Relaxed structures: Pnma SrRuO3(100) on Fm-3m K2Te(110)

1 cell of SrRuO3(100) on 1 of K2Te(110), with [001] along [1-10]; the film is strained by +3.6% and +3.3% in the plane and −3.8% along its normal. The learned potential PET-MAD placed the film on the substrate, for up to three pairs of terminations. DFT then relaxed up to 6 Å on each side of the interface, with the rest of the substrate held and the rest of the film rigid, and the same atoms of each slab alone.

The interface (14 K, 30 O, 10 Ru, 10 Sr and 7 Te atoms), relaxed in r2SCAN+rVV10:
71
Lattice="5.7496 0 0 0 8.1311 0 0 0 44.8" pbc="T T F"
K 2.869 1.867 6.568
K 2.871 6.262 6.564
Te 5.744 8.13 6.634
Te 2.869 4.066 9.304
K 5.747 2.044 9.4
K 5.747 6.087 9.402
Te 0 0 12.227
K 2.875 2.033 12.227
K 2.875 6.098 12.227
K 0 2.033 15.102
Te 2.875 4.066 15.102
K 0 6.098 15.102
Te 0 0 17.977
K 2.875 2.033 17.977
K 2.875 6.098 17.977
Te 2.891 4.051 20.773
K 0.025 2.041 20.872
K 0.017 6.086 20.875
K 2.758 6.026 23.64
K 2.834 2.015 23.668
Te 0.186 0.02 23.864
O 3.253 4.068 25.298
O 3.24 7.971 25.373
Ru 1.682 8.031 26.32
O 1.807 1.978 26.446
Ru 1.738 4.005 26.396
O 1.456 5.996 26.418
Sr 4.444 1.93 26.546
Sr 4.545 6.036 26.589
O 5.744 0.031 27.506
O 0.021 3.873 27.485
O 2.887 7.899 28.039
O 2.989 4.145 28.069
Sr 1.707 1.917 29.03
O 4.345 1.946 29.114
O 4.834 6.016 29.141
Ru 4.568 8.037 29.129
Ru 4.598 3.998 29.153
Sr 1.683 6.023 29.199
O 0.445 0.106 30.266
O 0.488 3.778 30.263
O 3.383 4.167 30.709
O 3.353 7.845 30.695
Sr 4.626 1.944 31.7
O 2.05 1.944 31.838
Ru 1.732 3.977 31.819
O 1.415 6.009 31.799
Ru 1.732 8.042 31.819
Sr 4.588 6.009 31.938
O 0.128 0.144 32.994
O 0.128 3.743 32.994
O 3.003 4.21 33.305
O 3.003 7.809 33.305
Sr 1.714 1.944 34.361
O 4.29 1.944 34.5
Ru 4.607 3.977 34.48
O 4.925 6.009 34.461
Ru 4.607 8.042 34.48
Sr 1.752 6.009 34.599
O 0.462 0.144 35.655
O 0.462 3.743 35.655
O 3.337 4.21 35.967
O 3.337 7.809 35.967
Sr 4.626 1.944 37.023
Ru 1.732 3.977 37.142
O 1.415 6.009 37.122
Ru 1.732 8.042 37.142
O 2.05 1.944 37.161
Sr 4.588 6.009 37.261
O 0.128 0.144 38.317
O 0.128 3.743 38.317

The strained slab of Pnma SrRuO3(100) alone (30 O, 10 Ru and 10 Sr atoms), relaxed in r2SCAN+rVV10:
50
Lattice="5.7496 0 0 0 8.1311 0 0 0 26.88" pbc="T T F"
O 3.157 3.975 6.997
O 3.154 7.863 7
Sr 4.263 1.853 8.01
Ru 1.635 3.912 7.997
Ru 1.635 7.928 7.997
O 1.657 1.854 8.087
O 1.321 5.92 8.094
Sr 4.388 5.919 8.106
O 5.62 3.757 9.09
O 5.62 8.082 9.09
O 2.918 4.028 9.708
O 2.918 7.811 9.708
Sr 1.621 1.854 10.632
Ru 4.522 3.899 10.748
Ru 4.522 7.939 10.748
O 4.3 1.854 10.751
Sr 1.595 5.919 10.8
O 4.766 5.919 10.76
O 0.448 0.001 11.879
O 0.448 3.707 11.879
O 3.35 4.064 12.343
O 3.35 7.775 12.343
Sr 4.61 1.854 13.321
Ru 1.716 3.887 13.44
O 1.399 5.919 13.421
Ru 1.716 7.952 13.44
O 2.034 1.854 13.459
Sr 4.572 5.919 13.559
O 0.112 0.054 14.615
O 0.112 3.653 14.615
O 2.986 4.12 14.926
O 2.986 7.719 14.926
Sr 1.697 1.854 15.982
O 4.273 1.854 16.121
Ru 4.591 3.887 16.101
O 4.908 5.919 16.082
Ru 4.591 7.952 16.101
Sr 1.735 5.919 16.22
O 0.446 0.054 17.276
O 0.446 3.653 17.276
O 3.32 4.12 17.588
O 3.32 7.719 17.588
Sr 4.61 1.854 18.644
O 1.399 5.919 18.743
O 2.034 1.854 18.782
Ru 1.716 3.887 18.763
Ru 1.716 7.952 18.763
Sr 4.572 5.919 18.882
O 0.112 0.054 19.938
O 0.112 3.653 19.938

The interface (14 K, 30 O, 10 Ru, 10 Sr and 7 Te atoms), relaxed in r2SCAN+rVV10:
71
Lattice="5.7496 0 0 0 8.1311 0 0 0 46.08" pbc="T T F"
K 2.869 1.867 6.778
K 2.871 6.262 6.774
Te 5.744 8.13 6.843
Te 2.869 4.066 9.514
K 5.747 2.044 9.61
K 5.747 6.087 9.612
Te 0 0 12.437
K 2.875 2.033 12.437
K 2.875 6.098 12.437
K 0 2.033 15.312
Te 2.875 4.066 15.312
K 0 6.098 15.312
Te 0 0 18.187
K 2.875 2.033 18.187
K 2.875 6.098 18.187
K 5.713 2.156 20.886
Te 2.871 4.1 20.965
K 0.014 6.088 21.274
K 2.623 1.954 23.472
Te 5.644 0.127 24.03
O 1.864 2.012 26.087
Ru 1.596 4.024 26.223
K 4.449 5.956 26.159
Ru 1.514 8.067 26.247
O 1.455 6.021 26.285
Sr 4.439 1.961 26.548
O 3.168 8.001 27.368
O 3.193 4.032 27.472
O 0.239 0.261 27.681
O 0.154 3.759 27.662
Ru 4.445 3.999 28.947
Sr 1.54 6.028 28.856
O 4.705 6.014 28.936
Ru 4.425 8.031 28.901
Sr 1.588 1.992 29.025
O 4.178 1.971 29.041
O 2.807 4.239 30.113
O 2.817 7.834 30.077
O 5.747 0.102 30.429
O 0.017 3.793 30.451
Sr 4.437 6.023 31.514
O 1.899 1.958 31.614
Ru 1.581 3.991 31.633
Ru 1.581 8.056 31.633
O 1.264 6.023 31.653
Sr 4.475 1.958 31.752
O 3.186 4.224 32.808
O 3.186 7.823 32.808
O 0.311 0.158 33.12
O 0.311 3.757 33.12
Sr 1.601 6.023 34.176
O 4.139 1.958 34.275
Ru 4.456 3.991 34.295
O 4.774 6.023 34.314
Ru 4.456 8.056 34.295
Sr 1.563 1.958 34.413
O 2.852 4.224 35.47
O 2.852 7.823 35.47
O 5.727 0.158 35.781
O 5.727 3.757 35.781
Sr 4.437 6.023 36.837
O 1.899 1.958 36.937
Ru 1.581 3.991 36.956
O 1.264 6.023 36.975
Ru 1.581 8.056 36.956
Sr 4.475 1.958 37.075
O 3.186 4.224 38.131
O 3.186 7.823 38.131
O 0.311 0.158 38.442
O 0.311 3.757 38.442
Sr 1.601 6.023 39.498

The strained slab of Pnma SrRuO3(100) alone (30 O, 10 Ru and 10 Sr atoms), relaxed in r2SCAN+rVV10:
50
Lattice="5.7496 0 0 0 8.1311 0 0 0 26.88" pbc="T T F"
O 1.899 1.842 7.039
Sr 4.348 1.849 6.967
O 1.407 5.917 7.056
Ru 1.642 3.997 7.223
Ru 1.646 7.848 7.221
O 3.385 4.056 7.772
O 3.387 7.762 7.774
O 0.065 0.174 8.069
O 0.066 3.524 8.068
Ru 4.431 3.919 9.431
Ru 4.431 7.911 9.43
O 4.113 1.849 9.485
O 4.695 5.915 9.542
Sr 1.488 1.852 9.638
Sr 1.449 5.919 9.618
O 2.781 4.097 10.613
O 2.781 7.736 10.614
O 5.731 0.036 10.975
O 5.731 3.664 10.974
Sr 4.418 5.916 12.06
O 1.88 1.851 12.159
Ru 1.562 3.884 12.178
O 1.245 5.916 12.198
Ru 1.562 7.949 12.178
Sr 4.456 1.851 12.297
O 3.167 4.117 13.354
O 3.167 7.716 13.354
O 0.292 0.051 13.665
O 0.292 3.65 13.665
Sr 1.581 5.916 14.721
O 4.12 1.851 14.82
Ru 4.437 3.884 14.84
Ru 4.437 7.949 14.84
O 4.755 5.916 14.859
Sr 1.543 1.851 14.959
O 2.833 4.117 16.015
O 2.833 7.716 16.015
O 5.707 0.051 16.326
O 5.707 3.65 16.326
Sr 4.418 5.916 17.382
O 1.88 1.851 17.482
Ru 1.562 3.884 17.501
O 1.245 5.916 17.521
Ru 1.562 7.949 17.501
Sr 4.456 1.851 17.62
O 3.167 4.117 18.676
O 3.167 7.716 18.676
O 0.292 0.051 18.988
O 0.292 3.65 18.988
Sr 1.581 5.916 20.044

The interface (14 K, 30 O, 10 Ru, 10 Sr and 7 Te atoms), relaxed in r2SCAN+rVV10:
71
Lattice="5.7496 0 0 0 8.1311 0 0 0 44.8" pbc="T T F"
K 2.869 1.867 6.505
K 2.871 6.262 6.501
Te 5.744 8.13 6.571
Te 2.869 4.066 9.242
K 5.747 2.044 9.337
K 5.747 6.087 9.339
Te 0 0 12.165
K 2.875 2.033 12.165
K 2.875 6.098 12.165
K 0 2.033 15.039
Te 2.875 4.066 15.039
K 0 6.098 15.039
Te 0 0 17.914
K 2.875 2.033 17.914
K 2.875 6.098 17.914
Te 2.849 4.078 20.712
K 5.749 2.051 20.797
K 5.716 6.064 20.798
K 2.878 6.19 23.509
K 3.122 2.221 23.599
Te 5.521 8.113 23.669
O 2.426 0.182 25.127
O 5.604 4.215 25.13
Ru 3.958 0.06 26.103
Ru 4.103 4.157 26.208
O 3.716 6.131 26.219
Sr 1.001 2.025 26.325
O 4.149 2.143 26.252
Sr 1.098 6.142 26.362
O 2.321 4 27.276
O 5.624 8.048 27.414
O 2.788 0.233 27.734
O 5.314 4.364 27.88
Ru 1.23 0.081 28.922
O 0.916 2.128 28.901
Sr 4.067 2.113 28.869
Ru 1.196 4.178 28.949
Sr 4.043 6.282 28.943
O 1.472 6.189 28.95
O 2.853 3.966 30.056
O 2.679 0.381 30.252
O 5.549 8.018 30.296
O 5.744 4.354 30.506
Sr 1.22 2.154 31.501
Ru 4.076 0.121 31.62
O 4.393 2.154 31.64
Ru 4.076 4.187 31.62
O 3.758 6.22 31.601
Sr 1.182 6.22 31.739
O 2.471 0.355 32.795
O 2.471 3.953 32.795
O 5.346 4.42 33.106
O 5.346 8.019 33.106
Sr 4.057 2.154 34.163
Ru 1.201 0.121 34.282
O 0.883 2.154 34.301
Ru 1.201 4.187 34.282
O 1.518 6.22 34.262
Sr 4.095 6.22 34.4
O 2.805 0.355 35.456
O 2.805 3.953 35.456
O 5.68 4.42 35.768
O 5.68 8.019 35.768
Sr 1.22 2.154 36.824
Ru 4.076 0.121 36.943
Ru 4.076 4.187 36.943
O 3.758 6.22 36.923
O 4.393 2.154 36.962
Sr 1.182 6.22 37.062
O 2.471 3.953 38.118
O 5.346 8.019 38.429

The strained slab of Pnma SrRuO3(100) alone (30 O, 10 Ru and 10 Sr atoms), relaxed in r2SCAN+rVV10:
50
Lattice="5.7496 0 0 0 8.1311 0 0 0 26.88" pbc="T T F"
O 2.005 0.06 6.896
O 5.27 4.144 7.044
Ru 3.489 8.128 7.943
O 3.784 2.028 8.04
Ru 3.725 4.07 8.008
Sr 0.685 1.98 8.055
Sr 0.81 6.085 8.066
O 3.43 6.078 8.053
O 1.921 3.934 9.103
O 5.187 7.99 9.209
O 2.242 0.145 9.536
O 4.865 4.227 9.732
Ru 0.759 0.017 10.745
Sr 3.634 2.038 10.668
O 0.489 2.051 10.721
O 1.006 6.111 10.742
Sr 3.621 6.192 10.739
Ru 0.751 4.102 10.757
O 2.407 3.896 11.883
O 2.215 0.288 12.059
O 5.067 7.945 12.137
O 5.307 4.271 12.338
Sr 0.754 2.077 13.321
Ru 3.61 0.044 13.44
Ru 3.61 4.109 13.44
O 3.292 6.142 13.421
O 3.928 2.077 13.459
Sr 0.716 6.142 13.559
O 2.006 0.277 14.615
O 2.006 3.876 14.615
O 4.88 4.343 14.926
O 4.88 7.942 14.926
Sr 3.591 2.077 15.982
Ru 0.735 0.044 16.101
O 0.418 2.077 16.121
Ru 0.735 4.109 16.101
O 1.053 6.142 16.082
Sr 3.629 6.142 16.22
O 2.34 0.277 17.276
O 2.34 3.876 17.276
O 5.215 4.343 17.588
O 5.215 7.942 17.588
Sr 0.754 2.077 18.644
O 3.292 6.142 18.743
Ru 3.61 0.044 18.763
O 3.928 2.077 18.782
Ru 3.61 4.109 18.763
Sr 0.716 6.142 18.882
O 2.006 3.876 19.938
O 4.88 7.942 20.249
